Relaxed structures from a DFT study of an As vacancy near the interface of Al2O3 on cation-terminated In0.5Ga0.5As(001)

They can include metastable forms and reference structures, such as a clean host or a free molecule. Learned potentials proposed many of the starting structures, and made any amorphous part.

A periodic cell (Al58As47Ga28H2In28O98, charge +1), relaxed in r2SCAN:
261
Lattice="11.849 0 0 0 11.7451 0 0.4268 0.5867 31.418" pbc="T T T"
In 6.484 5.694 0.032
In 0.556 0.15 0.052
Ga 2.749 3.302 0.204
O 7.913 10.804 0.248
In 11.455 6.746 0.283
In 6.2 0.415 0.576
Ga 2.947 9.179 0.869
Ga 8.941 9.358 0.878
As 4.433 4.667 1.508
As 10.35 4.74 1.669
As 7.565 7.474 1.732
As 1.792 1.623 1.82
As 1.629 7.419 1.817
As 10.622 10.735 1.911
As 4.495 10.624 1.96
In 5.929 2.754 2.641
In 0.12 3.117 3.081
Ga 3.155 5.986 3.206
Ga 8.829 5.997 3.242
In 5.972 8.914 3.24
In 0.121 8.986 3.336
Ga 3.049 0.213 3.413
Ga 9.371 11.681 3.679
As 7.466 4.333 4.449
As 1.707 4.561 4.623
As 4.504 1.719 4.665
As 4.375 7.508 4.724
As 10.298 7.456 4.666
As 7.614 10.385 4.727
As 10.393 1.802 4.761
As 1.702 10.444 4.803
In 6.02 5.921 6.031
Ga 3.089 3.139 6.126
Ga 8.892 3.168 6.15
In 0.114 6.039 6.128
In 0.113 0.211 6.229
In 6.032 0.205 6.164
Ga 8.98 8.914 6.197
Ga 3.058 8.988 6.238
As 1.73 1.695 7.633
As 7.619 1.662 7.643
As 4.417 4.592 7.615
As 10.323 4.595 7.592
As 7.568 7.442 7.574
As 1.671 7.519 7.641
As 4.443 10.471 7.64
As 10.324 10.45 7.617
Ga 3.072 0.202 9.101
Ga 8.984 0.182 9.104
In 6.014 3.14 9.109
In 11.925 3.134 9.093
Ga 3.058 6.063 9.084
Ga 8.985 6.065 9.072
In 6.02 8.963 9.087
In 11.922 9.001 9.11
As 1.664 4.64 10.544
As 1.668 10.496 10.543
As 7.614 10.452 10.547
As 10.35 1.65 10.57
As 4.417 1.678 10.569
As 7.623 4.631 10.554
As 4.421 7.503 10.565
As 10.335 7.514 10.566
In 6.063 0.235 12.022
Ga 3.034 3.179 11.99
Ga 8.997 3.173 12.009
Ga 3.016 8.99 11.966
Ga 8.968 8.982 12.022
In 6.054 6.09 12.08
In 11.948 6.089 12.085
In 11.948 11.946 12.08
As 4.399 10.46 13.355
As 1.66 1.782 13.479
As 7.634 1.763 13.481
As 4.413 4.609 13.482
As 10.362 4.594 13.543
As 1.669 7.607 13.543
As 10.316 10.435 13.487
As 7.654 7.548 13.574
Ga 3.084 11.987 14.743
Ga 3.062 6.092 14.928
In 5.996 9.107 14.901
Ga 9.001 11.998 14.881
In 5.976 3.157 15.008
In 11.94 3.184 15.112
Ga 9.025 6.033 15.061
In 11.817 8.964 15.069
As 1.613 10.687 16.202
As 4.496 1.449 16.337
As 7.462 10.752 16.299
As 4.5 7.538 16.382
As 10.372 1.548 16.491
As 7.646 4.522 16.522
As 1.773 4.697 16.483
As 10.379 7.418 16.68
Ga 2.913 9.049 17.408
Ga 8.768 9.112 17.495
Ga 3.082 2.91 17.63
In 6.436 6.441 17.793
In 0.448 0.484 18.02
Ga 8.889 2.806 17.992
O 1.53 8.01 18.149
In 6.093 0.397 18.285
In 0.504 6.194 18.294
O 7.387 8.168 18.39
O 1.63 2.134 18.589
O 7.854 1.503 18.928
O 4.347 3.354 18.941
H 9.673 3.689 18.998
O 2.828 10.035 19.079
O 8.762 10.18 19.112
O 3.385 6.052 19.509
O 4.348 0.726 19.606
Al 1.362 8.999 19.582
O 5.743 10.274 19.663
O 0.749 4.649 19.762
Al 4.592 4.864 19.782
O 6.087 5.852 19.791
Al 7.236 9.316 19.75
O 11.514 9.365 19.826
O 11.677 11.79 19.952
Al 1.175 2.979 20.071
Al 10.204 10.671 20.12
Al 4.052 10.81 20.139
O 11.817 6.994 20.471
Al 4.399 2.274 20.578
Al 8.035 1.51 20.75
O 11.492 2.531 20.827
O 6.3 2.243 20.903
O 2.284 8.351 20.948
Al 3.125 6.848 20.993
O 9.598 0.526 21.113
O 2.624 2.962 21.091
Al 0.493 5.547 21.243
O 7.223 8.245 21.196
Al 11.029 8.375 21.334
O 4.776 4.062 21.376
Al 6.225 6.749 21.353
O 9.617 9.579 21.413
O 8.595 3.135 21.499
Al 11.454 0.87 21.619
O 3.213 10.654 21.793
Al 10.324 3.32 21.943
Al 6.738 3.733 21.905
O 7.373 11.973 21.939
O 2.154 5.696 21.993
O 4.579 6.971 21.984
O 4.334 1.235 22.18
O 10.994 4.945 22.229
O 1.273 0.96 22.389
Al 3.103 4.116 22.436
O 6.958 5.483 22.36
O 9.92 7.43 22.474
Al 8.521 8.598 22.5
O 0.358 9.09 22.524
Al 2.177 9.285 22.462
Al 6.014 1.137 22.623
Al 9.007 11.543 22.814
Al 2.899 12.14 22.818
O 10.888 11.491 23.032
O 11.037 2.377 23.269
O 6.551 2.75 23.364
Al 10.315 6.062 23.478
O 1.639 3.788 23.616
O 2.903 8.139 23.634
O 4.188 4.798 23.699
O 8.583 10.012 23.676
Al 1.066 2.102 23.787
Al 3.838 6.605 23.797
O 7.625 7.741 23.842
Al 11.83 10.268 23.813
O 8.866 1.211 23.975
Al 7.304 6.039 24.041
O 1.814 10.376 24.064
O 8.981 5.229 24.243
O 6.2 0.522 24.4
O 2.827 1.321 24.359
O 11.773 6.401 24.453
Al 7.36 1.839 24.613
Al 1.214 5.151 24.729
O 5.301 6.858 24.745
Al 10.343 1.732 24.908
Al 2.424 9.026 25.092
Al 8.196 8.999 25.106
O 12.12 1.499 25.241
Al 5.063 4.7 25.245
O 11.049 9.614 25.25
O 6.825 4.842 25.256
O 2.659 5.984 25.265
O 6.384 9.603 25.408
O 9.483 7.639 25.573
Al 8.562 4.203 25.712
Al 11.418 7.818 25.703
O 10.257 3.411 25.799
Al 3.739 1.492 25.873
Al 5.417 8.216 25.889
Al 6.112 11.284 25.875
O 4.651 3.073 25.972
O 7.85 2.579 26.088
O 1.266 8.357 26.214
O 3.748 8.81 26.216
O 9.785 0.563 26.311
O 1.056 4.358 26.321
O 4.607 11.843 26.556
O 8.612 9.777 26.712
Al 10.314 10.563 26.705
Al 0.786 1.096 26.838
O 4.553 5.399 26.921
Al 2.64 5.154 27.026
O 2.442 1.516 27.119
Al 11.441 3.72 27.09
O 11.139 6.643 27.076
Al 9.372 6.745 27.08
O 6.578 7.558 27.11
O 12.12 11.232 27.09
O 6.983 12.096 27.249
O 8.732 5.124 27.253
Al 8.488 1.331 27.387
Al 2.618 8.144 27.589
Al 4.872 3.699 27.741
O 11.62 2.133 27.888
O 1.933 6.503 27.999
Al 5.612 6.385 28.125
Al 7.639 8.96 28.062
O 3.112 3.843 28.226
O 10.825 9.524 28.246
O 4.182 7.613 28.404
Al 5.473 12.121 28.411
O 4.953 2.12 28.465
O 8.865 2.742 28.528
O 6.282 4.657 28.494
Al 12.118 6.282 28.459
O 8.854 7.573 28.491
O 6.053 9.819 28.482
Al 12.23 10.469 28.641
Al 3.147 1.94 28.743
Al 8.022 4.265 28.678
O 11.771 4.561 28.699
O 1.967 9.562 28.697
O 9.246 12.132 28.88
Al 10.603 1.461 29.222
O 3.756 11.913 29.167
Al 5.207 8.615 29.426
Al 9.977 8.568 29.49
O 8.424 9.616 29.596
O 6.196 7.164 29.749
O 11.398 7.217 29.712
Al 3.047 10.487 29.773
O 11.767 11.824 29.76
O 1.794 2.108 29.897
Al 0.793 3.555 29.918
Al 8.083 11.288 29.9
O 6.537 12.158 29.942
O 8.396 4.821 30.383
O 10.988 2.764 30.524
O 4.184 9.383 30.594
H 4.201 3.164 30.692
O 1.586 4.631 31.034
Ga 9.911 4.158 31.17
O 10.46 8.907 31.205
O 2.142 10.762 31.26

A periodic cell (Al58As47Ga28H2In28O98, charge -1), relaxed in r2SCAN:
261
Lattice="11.849 0 0 0 11.7451 0 0.4268 0.5867 31.418" pbc="T T T"
In 6.58 5.601 0.06
In 0.508 0.193 0.164
O 7.963 10.741 0.156
In 6.388 0.583 0.305
Ga 3.156 3.228 0.445
In 11.371 6.726 0.389
Ga 9.025 9.404 0.91
Ga 3.094 9.329 1.006
As 10.182 4.743 1.605
As 4.787 4.542 1.781
As 7.631 7.537 1.76
As 1.77 1.766 1.885
As 1.696 7.546 1.858
As 4.692 10.907 1.917
As 10.523 10.963 1.989
In 0.077 3.411 3.041
In 6.596 2.745 3.119
Ga 3.272 6.067 3.209
Ga 9.074 6.155 3.25
In 6.119 9.114 3.231
In 0.162 9.217 3.331
Ga 3.166 0.435 3.401
Ga 8.914 0.584 3.399
As 1.796 4.672 4.645
As 4.604 1.882 4.749
As 10.453 1.961 4.748
As 7.692 4.656 4.682
As 4.471 7.682 4.689
As 10.4 7.679 4.727
As 7.716 10.58 4.738
As 1.826 10.615 4.782
In 0.161 0.372 6.142
In 0.208 6.187 6.105
In 6.087 6.157 6.092
In 6.077 0.285 6.194
Ga 3.154 3.27 6.168
Ga 9.07 3.335 6.223
Ga 3.133 9.117 6.215
Ga 9.059 9.123 6.203
As 1.777 1.8 7.649
As 7.697 1.79 7.648
As 4.491 4.747 7.641
As 7.667 7.633 7.63
As 10.416 10.628 7.633
As 10.456 4.767 7.671
As 1.753 7.65 7.655
As 4.491 10.576 7.692
Ga 3.113 0.316 9.107
Ga 9.045 0.324 9.104
In 0.161 3.246 9.117
In 6.084 3.255 9.09
Ga 3.121 6.185 9.097
Ga 9.053 6.205 9.095
In 0.131 9.127 9.089
In 6.081 9.089 9.122
As 4.474 1.796 10.575
As 10.407 1.773 10.599
As 1.739 4.749 10.58
As 7.683 4.739 10.569
As 4.478 7.614 10.599
As 10.402 7.648 10.594
As 1.717 10.597 10.568
As 7.682 10.577 10.574
In 6.104 0.339 12.014
Ga 3.091 3.271 12.002
Ga 9.038 3.271 12.018
Ga 3.053 9.08 11.976
Ga 9.012 9.089 12.034
In 11.981 0.289 12.08
In 6.097 6.173 12.082
In 11.991 6.182 12.082
As 4.444 10.547 13.358
As 7.672 1.848 13.5
As 1.703 1.86 13.489
As 4.46 4.693 13.509
As 10.353 10.527 13.516
As 10.402 4.687 13.557
As 7.697 7.627 13.588
As 1.709 7.683 13.564
Ga 3.112 0.304 14.739
Ga 9.018 0.325 14.893
Ga 3.086 6.154 14.938
In 6.013 9.163 14.894
In 6.006 3.218 15.014
In 11.963 3.246 15.1
Ga 9.052 6.103 15.066
In 11.833 9.015 15.067
As 1.641 10.73 16.197
As 4.515 1.506 16.339
As 7.481 10.794 16.307
As 4.519 7.596 16.393
As 10.387 1.62 16.5
As 7.679 4.57 16.534
As 1.792 4.743 16.493
As 10.4 7.47 16.694
Ga 2.911 9.082 17.412
Ga 8.762 9.134 17.496
Ga 3.074 2.938 17.625
In 6.431 6.458 17.791
In 0.44 0.503 17.99
Ga 8.896 2.854 18.007
O 1.536 8.032 18.155
In 6.094 0.419 18.265
In 0.504 6.21 18.301
O 7.392 8.177 18.398
O 1.624 2.144 18.584
O 7.859 1.529 18.924
O 4.343 3.358 18.945
H 9.66 3.716 19.048
O 2.812 10.058 19.093
O 8.744 10.191 19.123
O 3.352 6.037 19.514
O 4.35 0.725 19.602
Al 1.358 9.02 19.584
O 5.725 10.261 19.677
O 0.713 4.632 19.767
Al 4.576 4.867 19.787
O 6.068 5.854 19.791
Al 7.222 9.316 19.758
O 11.501 9.35 19.833
O 11.674 11.772 19.927
Al 1.153 2.968 20.069
Al 10.196 10.653 20.112
Al 4.049 10.812 20.142
O 11.797 6.974 20.469
Al 4.387 2.276 20.562
Al 8.037 1.499 20.736
O 6.291 2.233 20.901
O 11.482 2.509 20.854
O 2.271 8.351 20.948
Al 3.088 6.835 20.996
O 9.599 0.508 21.1
O 2.61 2.943 21.075
Al 0.454 5.525 21.247
O 7.197 8.23 21.2
Al 11.013 8.352 21.332
O 4.755 4.05 21.378
Al 6.204 6.731 21.358
O 9.598 9.563 21.411
O 8.583 3.113 21.513
Al 11.449 0.826 21.591
O 3.196 10.651 21.802
Al 6.731 3.712 21.916
O 7.368 11.947 21.899
Al 10.308 3.293 21.971
O 2.122 5.677 21.995
O 4.55 6.926 21.977
O 4.319 1.238 22.166
O 10.955 4.928 22.239
O 1.25 0.943 22.377
Al 3.077 4.087 22.425
O 6.925 5.46 22.37
O 9.895 7.402 22.456
Al 8.501 8.567 22.493
O 0.34 9.053 22.521
Al 2.16 9.276 22.474
Al 6.006 1.116 22.578
Al 9.005 11.497 22.791
Al 2.885 12.15 22.793
O 10.887 11.448 23.006
O 11.009 2.385 23.32
O 6.536 2.714 23.364
Al 10.241 6.039 23.489
O 1.603 3.746 23.568
O 2.912 8.126 23.616
O 4.15 4.738 23.721
O 8.555 9.976 23.668
Al 1.018 2.068 23.787
Al 3.818 6.565 23.79
O 7.643 7.685 23.837
Al 11.793 10.213 23.823
O 8.864 1.166 23.941
Al 7.202 6.009 24.077
O 1.768 10.317 24.088
O 6.186 0.465 24.327
O 2.79 1.288 24.348
O 8.923 5.174 24.256
O 11.709 6.365 24.448
Al 7.358 1.768 24.584
Al 1.148 5.115 24.656
O 5.323 6.835 24.676
Al 10.307 1.7 24.947
Al 8.184 8.935 25.097
Al 2.38 8.95 25.094
O 12.092 1.427 25.236
O 2.565 6.012 25.164
O 10.979 9.539 25.23
Al 5.023 4.557 25.255
O 6.768 4.757 25.259
O 6.353 9.523 25.354
O 9.463 7.549 25.605
Al 8.539 4.142 25.722
Al 11.371 7.744 25.741
Al 6.079 11.205 25.773
Al 3.684 1.384 25.872
O 10.256 3.376 25.901
Al 5.389 8.154 25.872
O 4.555 2.977 26.008
O 7.865 2.505 26.05
O 1.065 4.29 26.234
O 1.208 8.323 26.225
O 3.708 8.705 26.216
O 9.738 0.494 26.277
O 4.558 11.709 26.457
O 8.559 9.691 26.701
Al 10.251 10.491 26.703
Al 0.719 0.979 26.827
O 4.426 5.358 26.822
Al 2.571 5.208 26.898
O 2.39 1.362 27.129
O 11.109 6.483 27.097
Al 9.347 6.635 27.106
O 6.505 7.464 27.099
O 12.08 11.11 27.063
O 6.942 12.004 27.131
Al 11.533 3.639 27.156
O 8.605 5.056 27.265
Al 8.417 1.257 27.397
Al 2.589 8.095 27.614
Al 4.683 3.58 27.78
O 11.569 2.005 27.88
O 1.876 6.481 27.946
Al 5.476 6.346 28.136
Al 7.595 8.843 28.055
O 2.955 3.939 28.222
O 10.783 9.405 28.195
Al 5.496 11.853 28.347
O 4.792 1.947 28.438
O 5.989 9.726 28.427
O 6.019 4.616 28.465
Al 12.09 6.203 28.519
O 8.823 7.47 28.497
O 4.123 7.566 28.457
O 8.287 2.66 28.635
Al 12.22 10.295 28.598
Al 7.746 4.325 28.658
O 12.074 4.439 28.732
Al 3.127 1.43 28.769
O 1.925 9.411 28.759
O 9.282 12.063 28.784
O 3.775 11.559 29.073
Al 10.775 1.167 29.277
Al 5.194 8.549 29.486
Al 9.962 8.479 29.503
O 8.405 9.522 29.53
Al 1.742 3.795 29.562
O 6.182 7.095 29.748
O 11.385 7.178 29.736
O 11.946 11.636 29.733
Al 8.132 11.187 29.848
O 6.56 11.974 29.787
O 1.914 2.044 29.87
Al 2.975 10.291 29.897
O 8.138 4.674 30.354
O 10.422 2.243 30.587
Ga 8.673 2.795 30.633
O 4.188 9.284 30.69
O 2.248 4.689 30.936
H 4.556 2.897 30.997
O 10.499 8.961 31.168
O 2.234 10.848 31.369

A periodic cell (Al58As47Ga28H2In28O98, net moment 1 μB), relaxed in r2SCAN:
261
Lattice="11.849 0 0 0 11.7451 0 0.4268 0.5867 31.418" pbc="T T T"
In 6.597 5.638 0.028
In 0.565 0.23 0.109
O 7.982 10.736 0.186
In 6.438 0.609 0.362
Ga 3.081 3.282 0.416
In 11.347 6.676 0.365
Ga 8.993 9.348 0.904
Ga 3.086 9.32 0.994
As 10.153 4.709 1.602
As 4.604 4.771 1.668
As 1.677 7.524 1.809
As 7.615 7.503 1.78
As 1.77 1.764 1.878
As 10.648 10.79 1.925
As 4.681 10.895 1.917
In 0.08 3.406 3.011
In 6.125 3.074 3.054
Ga 3.181 6.136 3.237
In 6.069 9.075 3.206
Ga 9.066 6.118 3.259
Ga 3.127 0.384 3.393
In 0.208 9.088 3.356
Ga 9.422 0.092 3.674
As 7.652 4.61 4.655
As 1.764 4.665 4.651
As 10.379 7.631 4.75
As 4.454 7.674 4.718
As 4.522 1.838 4.777
As 10.478 1.947 4.76
As 7.688 10.514 4.753
As 1.8 10.578 4.793
In 6.073 6.128 6.102
In 0.184 6.153 6.141
In 0.182 0.341 6.198
In 6.087 0.302 6.196
Ga 3.108 3.265 6.191
Ga 8.998 3.266 6.223
Ga 3.123 9.11 6.242
Ga 9.049 9.066 6.244
As 4.468 4.729 7.645
As 7.639 7.6 7.648
As 10.402 10.597 7.646
As 1.761 1.796 7.685
As 7.675 1.762 7.682
As 10.409 4.715 7.652
As 1.738 7.633 7.663
As 4.494 10.576 7.683
Ga 3.111 0.299 9.124
Ga 9.037 0.288 9.13
In 6.054 3.246 9.113
In 11.97 3.23 9.14
Ga 3.102 6.17 9.109
Ga 9.036 6.168 9.103
In 6.058 9.077 9.137
In 11.969 9.101 9.112
As 10.386 1.747 10.615
As 4.46 1.778 10.589
As 1.716 4.734 10.579
As 7.665 4.72 10.578
As 4.46 7.597 10.604
As 10.386 7.617 10.594
As 1.708 10.582 10.571
As 7.665 10.554 10.585
In 6.092 0.322 12.032
Ga 3.07 3.258 12.01
Ga 9.02 3.253 12.033
Ga 3.039 9.065 11.987
Ga 9 9.062 12.043
In 11.974 0.271 12.095
In 6.083 6.161 12.094
In 11.978 6.166 12.097
As 4.429 10.532 13.364
As 1.688 1.849 13.495
As 7.656 1.834 13.508
As 4.443 4.679 13.509
As 10.342 10.507 13.515
As 10.388 4.67 13.562
As 7.683 7.613 13.593
As 1.694 7.672 13.569
Ga 3.101 0.294 14.745
Ga 9.01 0.31 14.896
Ga 3.074 6.144 14.943
In 6.003 9.154 14.903
In 5.989 3.208 15.023
In 11.95 3.236 15.112
Ga 9.04 6.09 15.074
In 11.821 9.004 15.078
As 1.63 10.721 16.197
As 4.503 1.494 16.343
As 7.471 10.787 16.308
As 4.509 7.585 16.394
As 10.376 1.605 16.501
As 7.666 4.561 16.535
As 1.781 4.735 16.495
As 10.388 7.458 16.698
Ga 2.904 9.076 17.412
Ga 8.754 9.128 17.497
Ga 3.067 2.931 17.629
In 6.425 6.452 17.794
In 0.436 0.497 17.993
Ga 8.886 2.842 18.008
O 1.525 8.029 18.151
In 6.086 0.412 18.273
In 0.5 6.206 18.306
O 7.38 8.175 18.395
O 1.615 2.141 18.584
O 7.848 1.523 18.926
O 4.338 3.357 18.944
H 9.655 3.71 19.04
O 2.804 10.056 19.088
O 8.735 10.188 19.12
O 3.346 6.037 19.51
O 4.341 0.726 19.603
Al 1.348 9.017 19.581
O 5.719 10.265 19.671
O 0.709 4.632 19.768
Al 4.569 4.867 19.786
O 6.062 5.853 19.791
Al 7.213 9.315 19.756
O 11.49 9.349 19.827
O 11.666 11.771 19.927
Al 1.147 2.967 20.071
Al 10.185 10.654 20.11
Al 4.039 10.813 20.14
O 11.793 6.976 20.468
Al 4.382 2.276 20.565
Al 8.027 1.501 20.74
O 6.285 2.236 20.905
O 11.474 2.509 20.854
O 2.264 8.352 20.944
Al 3.083 6.837 20.991
O 9.59 0.51 21.1
O 2.605 2.943 21.074
Al 0.451 5.527 21.247
O 7.19 8.234 21.2
Al 11.005 8.355 21.329
O 4.749 4.053 21.378
Al 6.199 6.733 21.357
O 9.592 9.568 21.412
O 8.576 3.117 21.513
Al 11.442 0.827 21.586
O 3.188 10.654 21.797
Al 6.726 3.717 21.916
O 7.362 11.954 21.911
Al 10.302 3.296 21.968
O 2.118 5.681 21.995
O 4.545 6.93 21.975
O 4.314 1.24 22.17
O 10.951 4.931 22.236
O 1.243 0.946 22.375
Al 3.075 4.09 22.421
O 6.921 5.465 22.37
O 9.887 7.406 22.455
Al 8.494 8.574 22.492
O 0.334 9.059 22.516
Al 2.154 9.278 22.468
Al 5.999 1.123 22.589
Al 8.997 11.506 22.795
Al 2.877 12.15 22.792
O 10.879 11.459 23.009
O 11.003 2.395 23.322
O 6.531 2.724 23.369
Al 10.237 6.043 23.482
O 1.6 3.751 23.565
O 2.907 8.131 23.613
O 4.146 4.743 23.72
O 8.553 9.984 23.669
Al 1.011 2.075 23.78
Al 3.815 6.571 23.782
O 7.633 7.696 23.839
Al 11.789 10.222 23.817
O 8.857 1.174 23.951
Al 7.201 6.018 24.074
O 1.764 10.326 24.083
O 6.181 0.481 24.346
O 2.785 1.291 24.348
O 8.921 5.186 24.26
O 11.705 6.373 24.442
Al 7.354 1.783 24.592
Al 1.145 5.123 24.646
O 5.316 6.841 24.676
Al 10.305 1.706 24.942
Al 8.18 8.947 25.096
Al 2.378 8.96 25.088
O 12.089 1.438 25.234
Al 5.022 4.565 25.249
O 2.562 6.018 25.163
O 10.98 9.551 25.229
O 6.766 4.768 25.263
O 6.353 9.541 25.362
O 9.456 7.567 25.601
Al 8.532 4.152 25.723
Al 11.368 7.755 25.729
Al 6.08 11.222 25.793
Al 3.688 1.392 25.863
O 10.244 3.379 25.899
Al 5.386 8.168 25.858
O 4.552 2.987 26.012
O 7.854 2.515 26.067
O 1.06 4.298 26.227
O 1.207 8.332 26.222
O 3.706 8.715 26.212
O 9.739 0.505 26.289
O 4.56 11.727 26.473
O 8.559 9.707 26.703
Al 10.253 10.499 26.696
Al 0.727 0.987 26.818
O 4.425 5.364 26.825
Al 2.568 5.214 26.887
O 2.396 1.373 27.126
Al 11.525 3.64 27.137
O 11.102 6.501 27.086
Al 9.34 6.651 27.097
O 6.498 7.489 27.098
O 12.083 11.121 27.064
O 6.945 12.015 27.163
O 8.603 5.069 27.267
Al 8.422 1.27 27.404
Al 2.587 8.101 27.603
Al 4.683 3.597 27.779
O 11.579 2.011 27.878
O 1.877 6.486 27.941
Al 5.473 6.359 28.122
Al 7.593 8.866 28.055
O 2.948 3.947 28.223
O 10.783 9.419 28.2
O 5.994 9.756 28.45
Al 5.511 11.878 28.378
O 4.804 1.971 28.455
O 6.02 4.633 28.47
Al 12.086 6.209 28.497
O 8.815 7.484 28.493
O 4.121 7.577 28.456
Al 12.227 10.302 28.592
O 8.31 2.681 28.655
Al 7.745 4.341 28.658
O 12.048 4.446 28.711
Al 3.139 1.447 28.756
O 1.931 9.422 28.753
O 9.282 12.083 28.806
O 3.786 11.581 29.089
Al 10.787 1.171 29.27
Al 1.707 3.802 29.535
Al 9.959 8.482 29.492
Al 5.193 8.561 29.478
O 8.407 9.538 29.539
O 6.186 7.113 29.738
O 11.383 7.176 29.721
O 11.953 11.64 29.739
O 6.57 12.011 29.837
O 1.921 2.056 29.861
Al 2.983 10.299 29.886
Al 8.136 11.202 29.869
O 8.137 4.691 30.363
O 10.468 2.246 30.596
Ga 8.724 2.821 30.629
O 4.186 9.284 30.689
O 2.138 4.702 30.932
H 4.527 3.005 30.98
O 10.474 8.918 31.173
O 2.239 10.851 31.361
